Relaxed structures from a DFT study of the aqueous equilibrium [Ca(H2O)8]²⁺ + C6H4O2²⁻ ⇌ [Ca(C6H4O2)(H2O)6] + 2 H2O; ligand, in any protonation state: catecholate

They can include metastable forms and fragments. Learned potentials proposed many of the starting structures.

A dissolved species (6 C, 1 Ca, 18 H and 9 O atoms, singlet), relaxed in B3LYP-D4 in a continuum of water:
34
pbc="F F F"
Ca -0.976 -0.761 1.083
O 0.984 -1.155 -1.921
C 1.436 0.096 -2.076
C 2.265 0.436 -3.163
C 2.759 1.735 -3.353
C 2.425 2.737 -2.44
C 1.6 2.427 -1.349
C 1.092 1.132 -1.137
O 0.302 0.872 -0.086
H 2.52 -0.359 -3.872
H 3.4 1.954 -4.212
H 2.8 3.757 -2.569
H 1.33 3.202 -0.625
O -1.446 -1.566 -1.174
O -0.716 -2.46 2.831
O 0.879 0.537 2.419
O -3.243 -1.686 1.22
O -2.263 1.246 -0.022
O -2.013 0.385 3.008
O 1.02 -2.051 0.497
H -2.095 -1.066 -1.689
H -0.537 -1.359 -1.587
H -1.225 -2.406 3.655
H 0.177 -2.719 3.103
H 1.692 0.033 2.569
H 0.935 0.855 1.474
H -3.648 -1.911 2.072
H -3.506 -2.4 0.619
H -1.291 1.4 -0.188
H -2.544 1.968 0.56
H -2.821 0.909 2.892
H -1.394 0.973 3.469
H 1.115 -1.737 -0.468
H 0.988 -3.018 0.46

A dissolved species (6 C, 1 Ca, 16 H and 8 O atoms, singlet), relaxed in B3LYP-D4 in a continuum of water:
31
pbc="F F F"
Ca -1.141 1.169 0.31
O 1.338 -0.082 -1.836
C 1.746 -1.137 -1.114
C 2.765 -1.987 -1.581
C 3.213 -3.097 -0.847
C 2.634 -3.377 0.392
C 1.615 -2.545 0.883
C 1.148 -1.425 0.167
O 0.182 -0.649 0.652
H 3.211 -1.756 -2.555
H 4.008 -3.732 -1.248
H 2.967 -4.236 0.982
H 1.154 -2.755 1.854
O -1.467 -0.143 2.546
O -2.087 3.124 -0.824
O -3.462 0.499 0.362
O 0.97 2.068 -0.464
O -0.966 2.853 2.033
O -1.198 0.34 -1.983
H -0.713 -0.599 2.075
H -1.085 0.226 3.356
H -2.808 3.641 -0.433
H -2.309 3.056 -1.766
H -3.772 -0.23 0.921
H -4.04 0.492 -0.417
H 1.229 1.258 -1.03
H 1.014 2.836 -1.052
H -0.881 3.804 1.865
H -1.357 2.78 2.917
H -0.212 0.072 -2.005
H -1.697 -0.47 -2.161

A dissolved species (6 C, 1 Ca, 14 H and 7 O atoms, singlet), relaxed in B3LYP-D4 in a continuum of water:
28
pbc="F F F"
Ca 0.621 1.475 -0.155
O -1.369 0.24 0.216
C -1.242 -1.092 0.241
C -2.33 -1.954 0.462
C -2.172 -3.35 0.479
C -0.908 -3.906 0.271
C 0.195 -3.064 0.049
C 0.062 -1.665 0.028
O 1.098 -0.843 -0.176
H -3.317 -1.507 0.623
H -3.039 -3.993 0.654
H -0.77 -4.991 0.282
H 1.191 -3.489 -0.114
O -0.823 2.464 1.565
O 1.568 3.661 -0.345
O 2.215 0.853 -1.91
O -1.06 1.725 -1.931
O 2.104 0.738 1.666
H -1.624 2.499 -2.074
H 1.3 4.465 0.126
H -1.419 1.702 1.383
H 2.111 -0.068 -1.578
H 3.061 0.89 1.709
H -1.364 3.262 1.466
H -1.558 1.123 -1.32
H 2.321 3.921 -0.899
H 1.979 -0.126 1.194
H 3.167 1.033 -1.913

A dissolved species (6 C, 1 Ca, 18 H and 9 O atoms, singlet), relaxed in B3LYP-D4 in a continuum of water:
34
pbc="F F F"
Ca -0.904 -0.773 1.12
O 0.976 -1.181 -1.962
C 1.416 0.07 -2.145
C 2.202 0.403 -3.267
C 2.682 1.702 -3.487
C 2.379 2.712 -2.57
C 1.598 2.407 -1.446
C 1.103 1.112 -1.203
O 0.355 0.858 -0.121
H 2.434 -0.396 -3.978
H 3.289 1.917 -4.371
H 2.744 3.732 -2.721
H 1.351 3.188 -0.719
O -1.428 -1.572 -1.129
O -0.597 -2.512 2.82
O 0.993 0.478 2.349
O -3.163 -1.734 1.266
O -2.189 1.243 0.111
O -1.99 0.251 3.1
O 1.091 -2.043 0.469
H -2.089 -1.075 -1.631
H -0.531 -1.374 -1.571
H -1.108 -2.486 3.644
H 0.303 -2.753 3.089
H 0.994 0.869 1.429
H 0.78 1.211 2.945
H -3.564 -1.965 2.118
H -3.42 -2.448 0.663
H -1.23 1.397 -0.122
H -2.436 1.968 0.704
H -1.448 0.8 3.687
H -2.814 0.748 2.984
H 1.154 -1.741 -0.501
H 1.066 -3.01 0.446

A dissolved species (6 C, 1 Ca, 18 H and 9 O atoms, singlet), relaxed in B3LYP-D4 in a continuum of water:
34
pbc="F F F"
Ca 0.685 -1.304 0.203
O 0.78 1.022 0.285
C -0.219 1.871 0.103
C -1.08 2.328 1.121
C -2.143 3.196 0.831
C -2.37 3.63 -0.478
C -1.52 3.198 -1.511
C -0.468 2.34 -1.218
O 0.373 1.881 -2.207
H -0.9 1.99 2.146
H -2.798 3.533 1.639
H -3.199 4.305 -0.705
H -1.673 3.526 -2.542
O 0.046 -1.751 2.466
O -1.826 -0.893 0.9
O -0.442 -0.92 -2
O 1.942 -3.238 1.528
O 2.403 -1.699 -1.465
O 2.79 -0.278 1.33
O -0.421 -3.411 -0.411
H 0.324 -1.165 3.184
H 1.106 1.434 -1.736
H -1.291 -1.172 1.707
H -1.965 0.063 0.998
H -1.404 -1.039 -1.995
H -0.303 -0.016 -2.34
H 1.233 -2.816 2.11
H 1.663 -4.156 1.398
H 2.238 -1.514 -2.403
H 3.336 -1.479 -1.32
H 2.332 0.555 1.076
H 3.632 -0.27 0.85
H -0.875 -3.487 -1.264
H 0.014 -4.266 -0.279

A dissolved species (6 C, 1 Ca, 16 H and 8 O atoms, singlet), relaxed in B3LYP-D4 in a continuum of water:
31
pbc="F F F"
Ca 1.226 -0.104 -0.565
O 0.076 0.654 1.33
C -1.235 0.516 1.444
C -1.977 0.951 2.562
C -3.366 0.774 2.632
C -4.057 0.156 1.586
C -3.346 -0.286 0.459
C -1.97 -0.106 0.397
O -1.207 -0.515 -0.68
H -1.437 1.434 3.382
H -3.908 1.123 3.515
H -5.14 0.016 1.637
H -3.859 -0.772 -0.377
O 0.492 1.307 -2.416
O 1.105 -1.784 -2.339
O 1.918 2.21 0.345
O 1.153 -2.394 0.713
O 3.485 0.358 -1.761
O 3.229 -0.89 0.48
H 3.597 -0.483 1.276
H 1.235 -3.21 0.198
H 1.457 -1.597 -3.223
H 1.13 1.998 0.904
H 3.677 -0.15 -0.91
H -0.416 1.647 -2.431
H 1.349 -2.705 -2.159
H 3.743 -0.233 -2.483
H 1.042 2.038 -2.738
H 2.087 -2.014 0.774
H 1.667 2.985 -0.18
H -1.751 -0.924 -1.37

A dissolved species (6 C, 1 Ca, 18 H and 9 O atoms, singlet), relaxed in B3LYP-D4 in a continuum of water:
34
pbc="F F F"
Ca -0.898 -0.773 1.127
O 0.972 -1.18 -1.961
C 1.417 0.069 -2.143
C 2.202 0.402 -3.265
C 2.688 1.699 -3.483
C 2.391 2.708 -2.563
C 1.61 2.405 -1.438
C 1.11 1.111 -1.198
O 0.361 0.858 -0.116
H 2.43 -0.397 -3.978
H 3.294 1.913 -4.368
H 2.76 3.727 -2.713
H 1.367 3.185 -0.709
O -1.432 -1.569 -1.12
O -0.588 -2.521 2.821
O 0.981 0.486 2.358
O -3.152 -1.738 1.29
O -2.183 1.246 0.098
O -1.98 0.267 3.102
O 1.093 -2.042 0.469
H -2.096 -1.072 -1.618
H -0.537 -1.371 -1.566
H -1.085 -2.477 3.653
H 0.316 -2.758 3.08
H 0.989 0.879 1.439
H 0.766 1.217 2.956
H -3.524 -2.044 2.131
H -3.423 -2.403 0.637
H -1.22 1.392 -0.126
H -2.428 1.974 0.689
H -1.522 0.999 3.543
H -2.902 0.558 3.028
H 1.152 -1.741 -0.502
H 1.072 -3.009 0.447

A dissolved species (6 C, 1 Ca, 18 H and 9 O atoms, singlet), relaxed in B3LYP-D4 in a continuum of water:
34
pbc="F F F"
Ca -0.905 -0.778 1.117
O 0.974 -1.182 -1.964
C 1.412 0.07 -2.146
C 2.195 0.407 -3.268
C 2.671 1.707 -3.488
C 2.366 2.715 -2.57
C 1.587 2.408 -1.445
C 1.097 1.111 -1.203
O 0.352 0.853 -0.119
H 2.428 -0.392 -3.981
H 3.276 1.924 -4.373
H 2.727 3.736 -2.722
H 1.339 3.187 -0.717
O -1.435 -1.564 -1.138
O -0.604 -2.486 2.846
O 1.023 0.455 2.34
O -3.157 -1.754 1.252
O -2.191 1.244 0.124
O -1.993 0.262 3.086
O 1.075 -2.062 0.461
H -2.093 -1.061 -1.637
H -0.537 -1.37 -1.578
H -1.127 -2.452 3.662
H 0.293 -2.719 3.131
H 1.009 0.849 1.422
H 0.802 1.182 2.941
H -3.563 -1.997 2.098
H -3.423 -2.451 0.633
H -1.232 1.398 -0.11
H -2.437 1.969 0.716
H -1.434 0.643 3.781
H -2.683 0.926 2.93
H 1.145 -1.752 -0.507
H 1.044 -3.029 0.428

A dissolved species with 12 outer waters (6 C, 1 Ca, 42 H and 21 O atoms, singlet), relaxed in B3LYP-D4 in a continuum of water:
70
pbc="F F F"
Ca -0.267 -0.746 0.237
O 1.278 -1.136 -3.027
C 1.978 -0.002 -2.887
C 3.17 0.199 -3.609
C 3.977 1.328 -3.416
C 3.598 2.288 -2.475
C 2.404 2.119 -1.757
C 1.564 1.004 -1.948
O 0.422 0.865 -1.252
H 3.467 -0.572 -4.326
H 4.899 1.444 -3.991
H 4.218 3.17 -2.296
H 2.107 2.868 -1.02
O -0.853 -1.976 -1.831
O -0.382 -2.831 1.515
O 1.567 0.019 1.766
O -2.777 -1.019 0.255
O -1.89 1.369 -2.595
O -1.226 0.681 2.015
O 1.794 -1.972 -0.565
H -1.717 -1.723 -2.219
H -0.13 -1.581 -2.41
H -1.295 -2.971 1.854
H 0.18 -2.732 2.318
H 2.441 0 1.309
H 1.423 0.956 2.031
H -3.042 -1.707 0.904
H -3.177 -1.234 -0.612
H -1.02 1.164 -2.155
H -2.313 2.029 -2.005
H -0.639 1.432 2.272
H -2.113 1.066 1.847
H 1.672 -1.818 -1.547
H 1.756 -2.933 -0.447
O -0.258 3.251 -0.154
H -0.014 2.376 -0.566
H -1.23 3.314 -0.268
O -3.313 -0.904 -2.456
H -3.883 -1.047 -3.226
H -2.867 -0.021 -2.582
O -1.593 -1.037 4.151
H -1.488 -0.357 3.442
H -0.703 -1.442 4.191
O 1.086 -1.919 3.652
H 1.404 -1.18 3.076
H 1.87 -2.284 4.087
O -0.245 -4.485 -0.793
H -0.208 -4.124 0.115
H -0.488 -3.686 -1.313
O 3.819 -0.252 0.174
H 3.242 -0.968 -0.18
H 3.683 0.486 -0.446
O 2.388 -3.297 -4.091
H 1.986 -2.46 -3.711
H 1.854 -4.014 -3.72
O -2.964 -2.673 2.457
H -2.592 -2.127 3.199
H -3.536 -3.343 2.859
O -3.776 1.327 1.147
H -3.598 0.425 0.774
H -4.59 1.257 1.666
O 0.685 2.569 2.282
H 0.787 3.291 2.942
H 0.367 2.973 1.433
O -3.006 3.137 -0.714
H -3.426 2.556 -0.034
H -3.636 3.85 -0.894
O 0.998 4.608 4.13
H 1.845 4.557 4.601
H 0.329 4.595 4.833

A dissolved species with 12 outer waters (6 C, 1 Ca, 40 H and 20 O atoms, singlet), relaxed in B3LYP-D4 in a continuum of water:
67
pbc="F F F"
Ca -1.592 -0.088 0.799
O 1.61 -0.74 -1.03
C 1.673 -2.006 -0.564
C 2.455 -2.97 -1.22
C 2.482 -4.31 -0.809
C 1.712 -4.707 0.286
C 0.941 -3.755 0.97
C 0.91 -2.399 0.587
O 0.19 -1.507 1.269
H 3.041 -2.651 -2.087
H 3.097 -5.034 -1.35
H 1.71 -5.748 0.618
H 0.343 -4.05 1.838
O -1.772 -1.283 3.048
O -3.204 1.335 -0.31
O -3.262 -1.822 0.497
O 0.311 1.225 0.096
O -1.756 1.742 2.363
O -1.127 -0.84 -1.523
H -0.968 -1.709 2.665
H -1.422 -0.694 3.748
H -3.42 2.232 0.039
H -3.009 1.457 -1.263
H -3.782 -2.187 1.229
H -3.826 -1.906 -0.287
H 0.86 0.492 -0.323
H 0.154 1.909 -0.592
H -1.425 2.584 1.972
H -1.245 1.581 3.187
H -0.143 -0.759 -1.513
H -1.276 -1.807 -1.676
O -0.383 0.691 4.506
H -0.168 0.949 5.414
H 0.466 0.375 4.087
O 2.398 2.023 1.595
H 3.082 1.672 0.98
H 1.561 1.812 1.104
O -3.727 3.833 0.759
H -4.074 4.477 0.125
H -2.801 4.112 0.927
O 1.703 -0.254 3.104
H 1.166 -0.726 2.406
H 2.053 0.541 2.643
O -1.164 -3.545 -1.885
H -0.597 -3.786 -1.133
H -0.553 -3.503 -2.663
O 1.611 -0.735 -3.678
H 1.656 -0.694 -2.675
H 0.983 -0.041 -3.929
O -0.482 3.196 -1.652
H -1.044 2.611 -2.215
H 0.149 3.624 -2.249
O -0.966 4.063 1.014
H -0.09 4.33 1.385
H -0.786 3.806 0.086
O -2.06 1.315 -2.855
H -1.718 0.436 -2.552
H -2.369 1.2 -3.765
O 1.54 4.592 2.042
H 1.987 3.728 1.864
H 2.038 5.246 1.527
O 3.842 0.592 -0.325
H 4.168 1.059 -1.108
H 3.034 0.095 -0.638
O 0.471 -3.209 -4.068
H 0.869 -2.306 -3.966
H -0.057 -3.161 -4.879
